Orthorhombic BaCaNb2B8 from first principles

This crystal was built from CaNbB4 (P6/mmm; itself a constructed crystal) by replacing 50% of the Ca by Ba in an ordered pattern.

Method
r2SCAN: meta-GGA DFT (our DFT code), gave the structure
PBEsol: plane-wave DFT (our DFT code), relaxed for itself
PET-MAD-S 1.6: machine-learned potential, relaxed for itself

Computing times, on virtual CPUs of a shared AMD EPYC server
Method | k-points | One run
r2SCAN (our DFT code) | 10×10×10 | 2.3 min on 1 CPU
PBEsol (our DFT code) | 10×10×10 | 63 s on 1 CPU
TM (VASP) | 10×10×10 | not given
r2SCAN+SOC (our DFT code) | 10×10×10 | 90 s on 4 CPUs
HSE06 (our DFT code) | 10×10×10 | 44 s on 16 CPUs
PET-MAD-S 1.6 | n/a | under 1 s on 1 CPU
PBEsol+DMFT (w2dynamics) | 12×12×12 | not given
One run is the wall time to compute the 12-atom cell from scratch, at fixed geometry with those k-points, plus any analysis of its bands, orbitals and charges, which differs between methods. DMFT's k-points and times are for primitive cells, which can have fewer atoms, and one run covers its bands and all the iterations of its loop.

The density of states is a broadened average over interpolated bands, and can be 20% or more from the value at the Fermi level itself. The k-mesh alone can make changes of about 3% in the density of states, so its trend here is hardly resolved.

Structure
{"space_group": "Immm (No. 71)", "abc_angstrom": [3.118, 5.408, 16.05], "angles": [90, 90, 90], "sites": [["B", "8l", 0, 0.3294, 0.3526], ["B", "8l", 0, 0.3368, 0.1454], ["Ba", "2a", 0, 0, 0], ["Ca", "2c", 0, 0, 0.5], ["Nb", "4i", 0, 0, 0.2486]]}

Stability
At 0 K, r2SCAN finds no imaginary vibration at the zone centre. Its r2SCAN energy of mixing from CaNbB4 and BaNbB4 in the P6/mmm structure is +49 meV/atom.

Properties
Formation energy (eV/atom): r2SCAN gives −0.423, PBEsol gives −0.442, PET-MAD-S 1.6 gives −0.429
Volume per atom (Å³): r2SCAN gives 11.28, PBEsol gives 11.03, PET-MAD-S 1.6 gives 11.18
Bulk modulus (GPa): PBEsol gives 175, PET-MAD-S 1.6 gives 165
Density of states within 0.4 eV of E_F (states/eV per atom): r2SCAN gives 0.26, PBEsol gives 0.27
Shear modulus (GPa): PBEsol gives 158, PET-MAD-S 1.6 gives 150
Debye temperature from elasticity (K): PBEsol gives 778, PET-MAD-S 1.6 gives 760

It has no band gap in r2SCAN, and the states at the Fermi level are mainly B p and Nb d. It has none in HSE06 either. Dynamical mean-field theory (PBEsol+DMFT in w2dynamics; U = 3 eV and J = 0.48 eV on Nb d) describes the paramagnet at 600 K. Such results depend on U and J. The paramagnet is a Fermi liquid. It has a mass enhancement of 1.0 and no large unscreened d moment.